Relaxed point defects in TiSi2O6 (C2/c)

Each is one defect in a periodic cell, named by the atoms that it adds and removes. Nearby atoms may have rearranged, and its site needn't be the most stable one. Unless it was free, the lattice is the bulk crystal's, which may come from another functional.

O in place of one Si atom (O49Si15Ti8, charge -3, atomic moments summing to 0.9 μB), loosely relaxed in r2SCAN:
72
Lattice="-9.614 0 -0.0043 -1.8128 8.7321 4.9932 1.8128 8.7321 -4.9932" pbc="T T T"
O -4.561 7.923 -4.444
O -7.097 9.272 -4.372
Ti -8.179 7.882 -3.791
Si -1.502 9.548 -3.761
O -0.061 6.687 -3.621
O -4.816 11.096 -3.427
O 0.01 9.356 -3.148
O -2.529 8.821 -2.758
O -0.54 4.466 -2.286
O -0.558 13.217 -2.298
O -5.072 8.558 -2.013
O -7.76 8.148 -1.862
O -3.009 3.829 -1.812
O -3.017 12.517 -1.763
Si -3.514 8.259 -1.654
O -3.308 6.653 -1.537
O -7.711 10.79 -1.359
Si -7.2 12.296 -1.266
Ti -4.344 14.018 -1.283
Si -7.235 3.611 -1.239
Si -1.465 3.659 -1.23
Ti -4.435 5.256 -1.205
Si -6.302 7.899 -1.197
Ti 0.401 9.617 -1.211
Si -1.472 12.413 -1.235
O -5.769 15.145 -1.198
O -0.969 2.143 -1.082
O -5.95 6.317 -1.06
O -0.908 10.912 -1.08
O -5.695 3.694 -0.685
O -0.652 8.195 -0.611
O -5.672 12.475 -0.649
O -8.175 4.433 -0.212
O -3.3 8.946 -0.223
O -8.167 13.095 -0.229
O -6 0.438 0.051
O -1.426 4.394 0.205
O -1.433 13.114 0.218
O -6.27 8.564 0.268
O -3.905 5.099 0.623
O -3.93 13.76 0.67
O -8.689 9.452 0.761
O -3.755 2.345 1.073
O -8.683 6.628 1.119
O -8.696 15.292 1.082
Si -8.131 5.125 1.247
Si -2.392 5.18 1.239
Ti -0.472 7.887 1.155
O -3.787 11.075 1.152
Si -8.16 13.783 1.226
Ti -5.359 3.365 1.295
Si -7.159 9.427 1.295
Si -3.263 9.54 1.258
Ti -5.234 12.201 1.26
Si -2.387 13.914 1.26
O -1.862 6.684 1.402
O -6.519 10.911 1.45
O -6.58 5.037 1.803
O -1.755 9.374 1.832
O -6.625 13.653 1.81
O -9.051 4.294 2.291
O -4.27 8.748 2.255
O -9.097 12.997 2.276
O -7.11 8.671 2.71
O -9.642 8.151 3.228
O -4.824 6.528 3.545
O -9.59 10.847 3.61
Si -4.246 8.032 3.705
Si -8.13 7.957 3.765
Ti -10.948 9.632 3.871
O -2.719 8.059 4.247
O -5.166 8.816 4.777

Ti in place of one O atom (O47Si16Ti9, charge +2, atomic moments summing to 1.8 μB), loosely relaxed in r2SCAN:
72
Lattice="-9.614 0 -0.0043 -1.8128 8.7321 4.9932 1.8128 8.7321 -4.9932" pbc="T T T"
O -4.366 8.77 -4.922
O -6.876 9.316 -4.373
Ti -8.215 7.802 -3.77
Si -5.338 9.425 -3.785
Si -1.498 9.49 -3.823
O -0.035 6.651 -3.662
O -4.821 10.964 -3.575
O 0.029 9.363 -3.231
O -2.478 8.718 -2.796
O -5.353 8.758 -2.301
O -0.566 4.513 -2.197
O -0.559 13.233 -2.194
O -7.844 8.149 -1.851
O -3.034 3.745 -1.783
O -3.063 12.519 -1.801
O -2.99 6.539 -1.409
O -7.748 10.812 -1.421
Si -2.443 8.055 -1.328
Ti 0.402 9.681 -1.317
Si -7.229 3.646 -1.227
Si -1.485 3.652 -1.188
Ti -4.33 5.307 -1.246
Si -7.26 12.335 -1.228
Si -1.511 12.39 -1.201
O -0.9 2.14 -1.1
Si -6.354 8.214 -1.132
O -0.971 10.867 -1.148
Ti -4.458 13.931 -1.083
O -5.777 15.179 -1.029
O -5.735 6.755 -0.667
O -0.914 8.169 -0.724
O -5.701 3.841 -0.608
O -5.705 12.463 -0.628
O -3.392 8.868 -0.277
O -8.216 4.324 -0.151
O -8.214 13.066 -0.163
O -1.528 4.305 0.283
O -1.489 13.002 0.282
O -8.726 9.311 0.583
O -3.935 13.747 0.717
O -3.988 5.158 0.843
O -8.728 6.6 1.014
Si -7.129 9.315 0.987
O -3.835 2.301 1.051
O -8.651 15.353 1.077
Si -8.189 5.104 1.24
Ti -0.453 7.833 1.19
Si -3.266 9.51 1.194
O -3.853 11.008 1.179
Ti -5.257 3.381 1.272
Si -2.387 5.158 1.339
Ti -5.312 6.728 1.314
Ti -5.311 12.111 1.344
Si -8.16 13.821 1.252
Si -2.379 13.856 1.317
O -1.868 6.682 1.404
O -6.58 10.805 1.358
O -6.595 5.134 1.799
O -1.762 9.375 1.801
O -6.628 13.667 1.845
O -4.24 8.523 2.129
O -9.06 4.348 2.348
O -7.008 8.401 2.387
O -9.116 13.134 2.353
O -9.562 8.172 3.072
O -4.873 6.527 3.416
Si -8.038 7.981 3.645
O -9.513 10.844 3.572
Si -4.195 7.998 3.716
Ti -10.924 9.702 3.719
O -2.671 8.118 4.263
O -5.163 8.844 4.678

Ti in place of one O atom (O47Si16Ti9, charge +4), loosely relaxed in r2SCAN:
72
Lattice="-9.614 0 -0.0043 -1.8128 8.7321 4.9932 1.8128 8.7321 -4.9932" pbc="T T T"
O -4.361 8.768 -4.912
O -6.883 9.302 -4.363
Si -1.497 9.46 -3.864
Ti -8.219 7.807 -3.758
Si -5.347 9.387 -3.769
O -0.04 6.647 -3.679
O -4.845 10.946 -3.555
O 0.024 9.35 -3.252
O -2.478 8.676 -2.847
O -5.346 8.716 -2.281
O -0.58 4.516 -2.187
O -0.575 13.231 -2.179
O -7.842 8.126 -1.824
O -3.082 12.52 -1.825
O -3.04 3.76 -1.748
Ti -4.239 5.199 -1.36
O -3.051 6.532 -1.438
Si -2.44 8.056 -1.367
O -7.746 10.804 -1.444
Ti 0.378 9.678 -1.34
Si -1.449 3.642 -1.158
Si -7.219 3.653 -1.233
O -1 10.849 -1.177
Si -7.258 12.323 -1.249
Si -1.533 12.373 -1.2
O -0.913 2.128 -1.086
Si -6.378 8.323 -1.078
Ti -4.489 13.913 -1.027
O -5.751 15.19 -1.019
O -0.921 8.146 -0.747
O -5.677 3.906 -0.609
O -5.699 12.434 -0.617
O -5.674 6.904 -0.39
O -3.385 8.882 -0.331
O -8.193 4.361 -0.163
O -8.184 13.07 -0.172
O -1.541 4.313 0.299
O -1.511 12.972 0.286
O -8.779 9.361 0.588
O -3.943 13.741 0.736
O -3.98 5.26 0.844
O -3.846 2.278 1.012
O -8.719 6.649 1.002
Si -7.19 9.37 1.005
O -8.659 15.359 1.062
Si -8.192 5.156 1.211
Ti -0.449 7.873 1.186
Si -3.264 9.458 1.158
O -3.903 10.942 1.212
Si -8.201 13.83 1.231
Ti -5.274 3.307 1.281
Ti -5.305 12.058 1.311
Si -2.368 13.852 1.325
Si -2.329 5.181 1.38
Ti -5.213 6.589 1.397
O -1.86 6.705 1.423
O -6.64 10.866 1.407
O -6.557 5.248 1.763
O -1.784 9.371 1.805
O -6.649 13.742 1.887
O -4.245 8.392 2.043
O -8.998 4.375 2.346
O -9.116 13.111 2.335
O -7.013 8.415 2.372
O -9.559 8.187 3.07
O -4.857 6.502 3.367
Si -8.034 7.998 3.647
O -9.5 10.849 3.605
Si -4.172 7.983 3.697
Ti -10.91 9.697 3.73
O -2.66 8.107 4.244
O -5.165 8.828 4.625

Ti in place of one O atom (O47Si16Ti9, charge +6), loosely relaxed in r2SCAN:
72
Lattice="-9.614 0 -0.0043 -1.8128 8.7321 4.9932 1.8128 8.7321 -4.9932" pbc="T T T"
O -4.417 8.62 -4.768
O -6.901 9.286 -4.427
Si -1.533 9.433 -3.866
Si -5.378 9.436 -3.774
Ti 1.215 8.026 -3.746
O -4.88 10.984 -3.669
O 0.02 9.388 -3.264
O -6.655 6.817 -3.231
O -2.423 8.57 -2.851
O -5.358 8.841 -2.267
O -0.497 4.616 -2.204
O -0.566 13.069 -2.205
O -2.896 3.658 -1.812
Si -6.392 7.715 -1.798
O -7.908 8.294 -1.796
O -3.11 12.492 -1.837
O -2.91 6.438 -1.406
Si -2.367 7.987 -1.361
Si -7.067 3.592 -1.322
Ti -4.026 5.066 -1.329
O -0.647 2.194 -1.166
Si -1.309 3.665 -1.204
O -1.154 10.709 -1.16
O -8.032 11.134 -1.23
Si -1.566 12.268 -1.211
Si -7.354 12.595 -1.2
Ti -9.197 9.771 -1.143
Ti -4.459 13.867 -1.064
O -5.719 15.15 -1.094
O -5.571 3.884 -0.654
O -0.862 8.094 -0.705
O -5.78 12.489 -0.593
O -5.774 6.883 -0.506
O -3.387 8.756 -0.371
O -8.129 4.099 -0.211
O -8.11 13.629 -0.189
O -1.513 4.276 0.266
O -1.479 12.889 0.266
O -3.887 13.737 0.687
O -3.944 5.254 0.826
O -8.65 6.563 0.831
O -8.881 9.476 0.772
O -3.874 2.241 1.019
Si -8.157 5.054 1.1
Ti -10.013 7.726 1.135
Si -3.328 9.395 1.08
O -3.996 10.86 1.106
O -1.722 15.353 1.204
Ti -5.273 3.309 1.265
Ti -5.218 6.57 1.277
Ti -5.326 12.04 1.265
Si -2.309 13.83 1.265
Si -2.289 5.095 1.397
Si -8.063 13.993 1.366
O -1.792 6.609 1.501
O -6.856 11.139 1.576
O -6.53 5.201 1.661
O -1.859 9.279 1.788
O -6.517 13.79 1.938
O -4.333 8.361 1.978
Si -7.976 10.05 2.008
O -9.007 4.415 2.295
O -9.04 13.115 2.287
O -7.212 8.775 2.686
O -9.617 8.083 3.118
O -9.036 10.717 3.196
O -4.882 6.474 3.272
Si -4.26 7.967 3.622
Ti -1.385 9.491 3.634
Si -8.097 7.925 3.776
O -2.722 8.151 4.185
O -5.181 8.79 4.628

Ti in place of one O atom (O47Si16Ti9, charge +3, atomic moments summing to 0.9 μB), loosely relaxed in r2SCAN:
72
Lattice="-9.614 0 -0.0043 -1.8128 8.7321 4.9932 1.8128 8.7321 -4.9932" pbc="T T T"
O -4.347 8.761 -4.935
O -6.863 9.302 -4.372
Ti -8.213 7.804 -3.773
Si -5.321 9.4 -3.789
Si -1.49 9.505 -3.835
O -0.036 6.654 -3.675
O -4.807 10.945 -3.573
O 0.037 9.361 -3.233
O -2.478 8.736 -2.809
O -5.325 8.705 -2.312
O -0.59 4.533 -2.189
O -0.593 13.278 -2.194
O -7.828 8.112 -1.844
O -3.069 12.522 -1.803
O -3.052 3.779 -1.749
O -3.034 6.552 -1.457
O -7.711 10.773 -1.404
Ti -4.291 5.278 -1.3
Si -2.446 8.077 -1.343
Ti 0.403 9.673 -1.325
Si -7.232 3.644 -1.226
Si -1.473 3.666 -1.16
O -0.944 10.884 -1.168
Si -7.253 12.305 -1.223
Si -1.513 12.399 -1.203
O -0.9 2.155 -1.081
Si -6.337 8.203 -1.134
Ti -4.469 13.906 -1.069
O -5.775 15.158 -1.019
O -0.92 8.166 -0.736
O -5.694 3.873 -0.623
O -5.673 6.743 -0.599
O -5.701 12.44 -0.602
O -3.394 8.876 -0.286
O -8.224 4.313 -0.15
O -8.197 13.036 -0.148
O -1.556 4.339 0.296
O -1.493 12.99 0.289
O -8.73 9.31 0.586
O -3.937 13.75 0.718
O -4.021 5.23 0.799
O -3.826 2.32 1.036
O -8.742 6.589 1.017
Si -7.137 9.312 0.979
O -8.659 15.345 1.053
Si -8.202 5.092 1.241
Ti -0.452 7.837 1.189
Si -3.254 9.501 1.191
O -3.847 11.007 1.196
Si -8.197 13.816 1.248
Ti -5.265 3.376 1.27
Si -2.414 5.202 1.342
Ti -5.296 12.076 1.334
Si -2.376 13.859 1.319
O -1.893 6.721 1.397
Ti -5.384 6.773 1.39
O -6.571 10.794 1.395
O -6.599 5.139 1.793
O -1.756 9.391 1.804
O -6.657 13.715 1.9
O -4.241 8.525 2.118
O -9.052 4.324 2.357
O -6.988 8.34 2.352
O -9.138 13.122 2.35
O -9.551 8.176 3.062
O -4.88 6.54 3.373
Si -8.034 7.96 3.642
O -9.499 10.837 3.582
Si -4.182 8.007 3.712
Ti -10.917 9.708 3.725
O -2.661 8.12 4.258
O -5.158 8.849 4.668

Ti in place of one O atom (O47Si16Ti9, charge +1, atomic moments summing to 2.7 μB), loosely relaxed in r2SCAN:
72
Lattice="-9.614 0 -0.0043 -1.8128 8.7321 4.9932 1.8128 8.7321 -4.9932" pbc="T T T"
O -4.362 8.762 -4.929
O -6.864 9.31 -4.371
Ti -8.216 7.796 -3.761
Si -5.327 9.403 -3.777
Si -1.488 9.515 -3.822
O -0.036 6.654 -3.659
O -4.814 10.937 -3.568
O 0.038 9.374 -3.224
O -2.461 8.725 -2.802
O -5.352 8.723 -2.297
O -0.561 4.531 -2.19
O -0.554 13.237 -2.193
O -3.028 3.737 -1.784
O -7.828 8.138 -1.844
O -3.045 12.502 -1.817
O -2.985 6.554 -1.403
O -7.743 10.79 -1.409
Si -2.441 8.059 -1.331
Ti 0.409 9.671 -1.307
Si -7.238 3.64 -1.243
Si -1.488 3.666 -1.192
Ti -4.338 5.307 -1.242
Si -7.252 12.318 -1.223
Si -1.508 12.396 -1.199
O -0.877 2.16 -1.098
Si -6.343 8.219 -1.09
O -0.951 10.876 -1.132
Ti -4.45 13.932 -1.14
O -5.816 15.172 -1.07
O -0.907 8.166 -0.725
O -5.719 3.831 -0.616
O -5.739 6.783 -0.565
O -5.726 12.429 -0.615
O -3.366 8.914 -0.297
O -8.266 4.29 -0.186
O -8.236 13.05 -0.179
O -1.543 4.316 0.285
O -1.5 13.021 0.278
O -8.716 9.301 0.593
O -3.96 13.723 0.757
O -4.016 5.172 0.88
O -8.739 6.566 1.019
Si -7.108 9.336 0.979
O -3.833 2.315 1.054
O -8.662 15.34 1.059
Si -8.222 5.051 1.219
Ti -0.447 7.823 1.189
Si -3.254 9.539 1.181
O -3.821 11.037 1.169
Si -8.162 13.807 1.235
Ti -5.278 3.392 1.269
Si -2.409 5.165 1.34
Ti -5.29 12.147 1.325
Si -2.418 13.862 1.313
O -1.872 6.686 1.411
O -6.569 10.813 1.378
Ti -5.381 6.692 1.46
O -6.631 5.035 1.73
O -1.749 9.385 1.793
O -6.641 13.662 1.822
O -4.22 8.58 2.13
O -9.095 4.298 2.329
O -9.127 13.127 2.337
O -7.002 8.4 2.376
O -9.562 8.182 3.062
O -4.809 6.581 3.418
Si -8.038 7.967 3.637
O -9.494 10.83 3.554
Si -4.165 8.051 3.706
Ti -10.918 9.703 3.713
O -2.647 8.148 4.272
O -5.14 8.887 4.673

Ti in place of one O atom (O47Si16Ti9, charge +5, atomic moments summing to 0.9 μB), loosely relaxed in r2SCAN:
72
Lattice="-9.614 0 -0.0043 -1.8128 8.7321 4.9932 1.8128 8.7321 -4.9932" pbc="T T T"
O -4.417 8.613 -4.776
O -6.895 9.315 -4.426
O 0.072 6.629 -3.78
Ti 1.213 8.017 -3.75
Si -5.363 9.451 -3.783
Si -1.532 9.465 -3.82
O -4.843 10.983 -3.675
O -6.665 6.809 -3.319
O 0.027 9.384 -3.228
O -2.433 8.617 -2.8
O -5.356 8.818 -2.292
O -0.513 4.612 -2.22
O -0.551 13.077 -2.216
Si -6.372 7.658 -1.858
O -2.926 3.702 -1.8
O -7.888 8.25 -1.806
O -3.086 12.493 -1.823
O -2.916 6.456 -1.401
Si -7.075 3.587 -1.33
Ti -4.089 5.127 -1.29
Si -2.383 8.003 -1.321
O -0.672 2.203 -1.178
Si -1.339 3.681 -1.209
O -7.99 11.078 -1.221
Si -1.543 12.283 -1.213
Si -7.337 12.552 -1.207
Ti -9.184 9.743 -1.134
O -1.114 10.726 -1.135
Ti -4.441 13.881 -1.128
O -5.742 15.136 -1.111
O -5.581 3.845 -0.679
O -5.734 6.727 -0.678
O -0.867 8.096 -0.684
O -5.766 12.49 -0.602
O -3.399 8.757 -0.31
O -8.142 4.088 -0.224
O -8.121 13.573 -0.205
O -1.486 4.282 0.267
O -1.463 12.916 0.262
O -3.895 13.737 0.663
O -3.957 5.162 0.793
O -8.86 9.448 0.777
O -8.652 6.525 0.876
O -3.85 2.272 1.056
Si -8.142 5.005 1.123
Si -3.318 9.444 1.126
O -3.949 10.93 1.103
Ti -10.021 7.692 1.158
Ti -5.256 3.369 1.257
Ti -5.285 6.712 1.254
Ti -5.312 12.085 1.268
Si -2.331 13.835 1.251
Si -8.067 13.971 1.339
Si -2.344 5.083 1.362
O -1.823 6.602 1.477
O -6.83 11.124 1.57
O -6.546 5.089 1.695
O -1.831 9.298 1.796
O -6.53 13.791 1.924
Si -7.959 10.047 2.003
O -4.324 8.498 2.067
O -9.032 4.35 2.282
O -9.049 13.118 2.28
O -7.211 8.763 2.687
O -9.629 8.074 3.128
O -9.038 10.712 3.178
O -4.891 6.515 3.3
Ti -1.386 9.512 3.645
Si -4.269 7.998 3.653
Si -8.106 7.913 3.772
O -2.719 8.169 4.212
O -5.177 8.811 4.683

Ti in place of one O atom (O47Si16Ti9, charge -1, atomic moments summing to 0.9 μB), loosely relaxed in r2SCAN:
72
Lattice="-9.614 0 -0.0043 -1.8128 8.7321 4.9932 1.8128 8.7321 -4.9932" pbc="T T T"
O -4.576 8.698 -4.735
Ti -8.219 7.801 -3.768
Si -1.49 9.52 -3.804
Si -5.573 9.57 -3.739
O -0.151 6.686 -3.588
O -4.693 10.959 -3.515
O 0.099 9.492 -3.299
O -2.398 8.732 -2.738
O -0.53 4.402 -2.282
O -5.404 8.801 -2.291
O -0.524 13.143 -2.285
O -3 3.75 -1.8
O -7.876 8.079 -1.786
O -2.999 12.516 -1.812
O -7.726 10.823 -1.644
O -3.005 6.502 -1.465
Si -7.186 3.564 -1.295
Ti -4.381 5.312 -1.259
Si -2.446 8.011 -1.3
Si -7.185 12.298 -1.276
Si -1.469 3.664 -1.2
Si -6.329 8.006 -1.238
Si -1.467 12.374 -1.21
Ti -4.343 14.02 -1.233
O -5.776 6.479 -1.121
Ti 0.378 9.549 -1.126
O -0.957 10.862 -1.061
O -5.755 15.171 -1.006
O -0.877 2.207 -0.789
O -5.662 3.768 -0.68
O -0.936 8.038 -0.674
O -5.667 12.431 -0.677
O -3.389 8.808 -0.258
O -8.158 4.3 -0.206
O -8.148 13.056 -0.228
O -6.261 8.64 0.245
O -1.431 13.116 0.222
O -1.433 4.392 0.254
O -3.924 5.035 0.662
O -3.927 13.686 0.679
O -8.703 9.357 0.787
O -8.632 15.332 1.022
O -3.772 2.324 1.054
O -8.704 6.581 1.054
O -3.828 10.995 1.11
Ti -9.795 2.067 1.164
Si -8.106 5.108 1.195
Si -3.29 9.466 1.212
Si -8.119 13.815 1.205
Ti -5.232 3.46 1.255
Si -2.412 5.18 1.291
Ti -0.465 7.865 1.262
Si -7.166 9.418 1.337
Ti -5.234 12.149 1.265
Si -2.393 13.883 1.275
O -1.901 6.68 1.463
O -6.596 10.934 1.45
O -6.591 5.001 1.82
O -1.769 9.372 1.776
O -6.585 13.679 1.809
O -9.034 4.196 2.203
O -4.263 8.706 2.261
O -9.061 13.06 2.278
O -7.131 8.712 2.781
O -9.618 7.987 3.189
O -9.458 10.78 3.54
O -4.81 6.497 3.563
Si -4.224 8 3.709
Si -8.115 7.958 3.828
Ti -10.873 9.51 3.803
O -2.693 8.053 4.272
O -5.169 8.818 4.74

Si in place of one O atom (O47Si17Ti8, charge +2), loosely relaxed in r2SCAN:
72
Lattice="-9.614 0 -0.0043 -1.8128 8.7321 4.9932 1.8128 8.7321 -4.9932" pbc="T T T"
O -4.415 8.754 -4.818
O -6.92 9.322 -4.318
Si -1.533 9.418 -3.772
Ti -8.238 7.792 -3.743
Si -5.391 9.437 -3.712
O -0.042 6.641 -3.616
O -4.871 10.991 -3.548
O 0.003 9.335 -3.202
O -2.515 8.706 -2.713
O -0.578 4.482 -2.217
O -5.376 8.806 -2.225
O -0.582 13.229 -2.244
O -3.064 3.726 -1.836
O -7.86 8.117 -1.832
O -3.057 12.53 -1.829
O -7.749 10.834 -1.488
Ti -4.379 5.326 -1.371
O -2.993 6.504 -1.397
Si -2.457 8.036 -1.251
Ti 0.426 9.684 -1.301
Si -7.237 12.347 -1.297
Si -7.208 3.645 -1.245
Si -1.527 3.646 -1.214
Si -1.509 12.391 -1.218
O -0.927 2.148 -1.067
Si -6.356 8.108 -1.111
O -0.961 10.874 -1.137
Ti -4.459 13.961 -1.089
O -5.738 6.55 -0.989
O -5.736 15.235 -1.047
O -0.918 8.168 -0.68
O -5.688 12.489 -0.684
O -5.667 3.801 -0.63
O -8.154 4.453 -0.217
O -3.4 8.822 -0.186
O -8.19 13.095 -0.239
O -1.619 4.341 0.236
O -1.471 13.046 0.247
O -8.692 9.327 0.581
O -3.925 13.793 0.691
O -4.06 5.251 0.829
O -3.865 2.233 1.044
Si -7.084 9.229 1.01
O -8.659 6.69 1.057
O -3.713 11.127 1.055
O -8.675 15.331 1.074
Si -8.147 5.183 1.198
Ti -10.054 7.892 1.225
Si -3.237 9.588 1.226
O -6.449 10.741 1.214
Si -8.17 13.806 1.199
Ti -5.264 3.326 1.26
Si -2.413 5.21 1.319
Ti -5.258 12.079 1.257
Si -2.377 13.851 1.309
Si -5.273 6.525 1.436
O -1.85 6.708 1.416
O -6.523 5.19 1.767
O -1.719 9.422 1.816
O -6.618 13.672 1.785
O -9 4.37 2.278
O -4.236 8.893 2.302
O -9.073 13.026 2.282
O -7.091 8.633 2.545
O -9.607 8.173 3.14
O -4.836 6.572 3.219
Si -8.069 8.045 3.712
Si -4.213 8.076 3.694
O -9.546 10.855 3.657
Ti -10.95 9.7 3.768
O -2.699 8.114 4.296
O -5.231 8.683 4.777

Si in place of one O atom (O47Si17Ti8, charge +4), loosely relaxed in r2SCAN:
72
Lattice="-9.614 0 -0.0043 -1.8128 8.7321 4.9932 1.8128 8.7321 -4.9932" pbc="T T T"
O -4.438 8.506 -4.716
O -6.878 9.343 -4.382
O 0.053 6.647 -3.705
Ti 1.194 8.017 -3.741
Si -5.345 9.407 -3.747
Si -1.537 9.495 -3.729
O -4.793 10.929 -3.659
O -6.681 6.794 -3.41
O 0.024 9.391 -3.153
O -2.498 8.774 -2.665
O -5.353 8.745 -2.261
O -0.589 13.121 -2.279
O -0.501 4.579 -2.238
Si -6.384 7.569 -1.912
O -3.087 12.505 -1.865
O -2.929 3.702 -1.842
O -7.876 8.188 -1.783
Si -7.069 3.585 -1.379
Ti -4.112 5.141 -1.366
O -2.947 6.497 -1.435
Si -1.368 3.69 -1.222
Si -2.435 8.044 -1.236
O -7.924 11.037 -1.24
Si -1.542 12.33 -1.242
Si -7.263 12.516 -1.243
O -5.735 15.131 -1.201
O -0.678 2.222 -1.127
Ti -9.165 9.747 -1.117
O -1.054 10.794 -1.106
Ti -4.316 14.001 -1.147
O -5.765 6.453 -0.88
O -5.566 3.769 -0.73
O -0.896 8.134 -0.648
O -5.715 12.495 -0.636
O -8.135 4.097 -0.28
O -8.111 13.531 -0.277
O -3.436 8.712 -0.161
O -1.534 4.361 0.226
O -1.47 13.001 0.217
O -4.031 5.204 0.717
O -3.917 13.76 0.691
O -8.825 9.429 0.787
O -8.717 6.509 0.868
Si -5.482 6.576 0.927
O -3.846 11.021 1.017
O -3.8 2.312 1.056
Si -8.155 5.008 1.07
Ti -5.248 3.357 1.214
Ti -0.436 7.721 1.197
Si -3.333 9.495 1.237
Ti -5.278 12.094 1.203
Si -2.418 5.153 1.315
Si -2.351 13.855 1.251
Si -8.057 13.952 1.262
O -6.517 5.131 1.543
O -1.886 6.661 1.469
O -6.81 11.124 1.532
O -1.793 9.336 1.829
O -6.52 13.784 1.831
Si -7.931 10.059 2.007
O -8.971 4.28 2.232
O -9.031 13.116 2.229
O -4.309 8.861 2.349
O -7.214 8.846 2.794
O -9.068 10.721 3.144
O -9.634 8.068 3.151
O -4.78 6.505 3.523
Si -4.288 8.051 3.724
Ti -1.383 9.536 3.684
Si -8.102 7.909 3.782
O -2.708 8.198 4.295
O -5.204 8.743 4.843

Si in place of one O atom (O47Si17Ti8, charge +6), loosely relaxed in r2SCAN:
72
Lattice="-9.614 0 -0.0043 -1.8128 8.7321 4.9932 1.8128 8.7321 -4.9932" pbc="T T T"
O -4.42 8.562 -4.72
O -6.905 9.241 -4.394
Si -1.577 9.517 -3.856
Si -5.376 9.4 -3.751
O 0.011 6.642 -3.714
Ti 1.16 8.021 -3.68
O -4.942 10.955 -3.708
O -0.018 9.413 -3.243
O -6.638 6.819 -3.112
O -2.457 8.661 -2.783
O -0.644 13.054 -2.286
O -0.505 4.574 -2.245
O -5.346 8.876 -2.217
O -2.868 3.501 -1.952
O -7.92 8.346 -1.753
O -3.129 12.421 -1.815
Si -6.405 7.772 -1.737
O -2.894 6.339 -1.548
Ti -3.966 4.866 -1.368
Si -2.285 7.831 -1.437
Si -7.087 3.63 -1.299
Si -1.317 3.623 -1.255
O -8.112 11.216 -1.206
Si -1.589 12.28 -1.217
Si -7.422 12.684 -1.221
Ti -4.401 13.962 -1.239
O -5.709 15.196 -1.177
O -0.629 2.177 -1.114
Ti 0.403 9.826 -1.11
O -1.192 10.713 -1.098
O -0.866 8.073 -0.698
O -5.841 12.535 -0.686
O -5.566 3.94 -0.645
O -5.768 7.075 -0.383
O -8.163 4.124 -0.205
O -3.416 8.31 -0.16
O -8.132 13.721 -0.173
O -1.762 4.312 0.134
O -1.459 12.961 0.23
Si -4.478 7.169 0.591
O -3.945 13.602 0.666
O -3.923 5.636 0.79
O -8.872 9.493 0.791
O -8.562 6.568 0.859
O -4.028 10.748 0.868
O -3.941 2.303 1.024
Si -3.263 9.407 1.138
Ti -5.311 12.057 1.064
Si -8.145 5.019 1.162
Ti -9.893 7.719 1.153
Si -2.384 13.821 1.223
Ti -5.41 3.354 1.335
Si -2.312 5.163 1.378
Si -8.056 14.012 1.397
O -1.68 6.615 1.529
O -6.855 11.171 1.491
O -6.624 4.923 1.803
O -1.83 9.301 1.806
O -6.507 13.747 1.949
O -4.313 8.224 1.966
Si -7.962 10.116 2.017
O -9.211 4.472 2.249
O -9.042 13.128 2.295
O -7.194 8.892 2.744
O -9.596 8.114 3.129
O -9.031 10.763 3.21
O -4.751 6.362 3.604
Si -4.287 7.875 3.726
Ti -1.363 9.464 3.705
Si -8.058 7.972 3.772
O -2.733 8.162 4.22
O -5.178 8.838 4.643

Si in place of one O atom (O47Si17Ti8, charge -2), loosely relaxed in r2SCAN:
72
Lattice="-9.614 0 -0.0043 -1.8128 8.7321 4.9932 1.8128 8.7321 -4.9932" pbc="T T T"
O -4.438 8.593 -4.717
Si -7.352 10.201 -3.961
Ti -8.201 7.887 -3.779
Si -1.504 9.517 -3.721
O -0.209 6.775 -3.615
Si -5.302 9.433 -3.609
O -4.479 10.849 -3.426
O -0.038 9.372 -3.016
O -2.506 8.755 -2.707
O -0.57 4.534 -2.294
O -0.501 13.074 -2.287
O -5.247 8.635 -2.186
O -3.041 3.785 -1.875
O -2.993 12.553 -1.794
O -7.844 8.101 -1.738
O -2.989 6.499 -1.444
O -7.852 10.871 -1.375
Si -7.196 3.618 -1.287
Si -1.488 3.616 -1.334
Ti -4.361 5.298 -1.254
Si -2.467 8.021 -1.275
Si -7.271 12.378 -1.257
Ti -4.36 14.04 -1.256
Si -6.316 7.954 -1.182
Si -1.474 12.399 -1.181
Ti 0.37 9.637 -1.141
O -5.791 15.178 -1.108
O -5.785 6.421 -1.017
O -1.006 10.874 -0.946
O -5.662 3.739 -0.665
O -0.938 8.114 -0.659
O -5.725 12.469 -0.689
O -8.143 4.361 -0.197
O -3.436 8.761 -0.227
O -8.193 13.169 -0.195
O -1.431 4.196 0.177
O -1.441 13.197 0.216
O -6.257 8.65 0.275
O -3.957 13.716 0.645
O -3.869 4.99 0.651
O -8.739 9.322 0.743
O -3.892 10.987 1.018
O -3.712 2.341 1.105
O -8.642 6.627 1.061
O -8.583 15.429 1.077
Si -2.334 5.008 1.24
Si -8.125 5.113 1.226
Si -3.335 9.468 1.221
Ti -5.279 12.158 1.216
Si -8.127 13.904 1.24
Ti -5.186 3.456 1.26
Ti -0.495 7.8 1.276
Si -7.205 9.441 1.314
Si -2.427 13.979 1.252
O -1.791 6.516 1.394
O -6.664 10.968 1.418
O -1.789 9.259 1.684
O -6.592 4.953 1.822
O -6.59 13.725 1.814
O -9.096 4.377 2.299
O -4.3 8.71 2.273
O -9.07 13.162 2.314
O -7.155 8.776 2.778
O -9.65 8.097 3.186
O -9.478 10.852 3.424
O -2.853 10.828 3.546
O -4.844 6.544 3.583
Si -4.223 8.039 3.74
Ti -10.956 9.687 3.735
Si -8.133 7.976 3.793
O -2.677 8.076 4.249
O -5.134 8.859 4.797
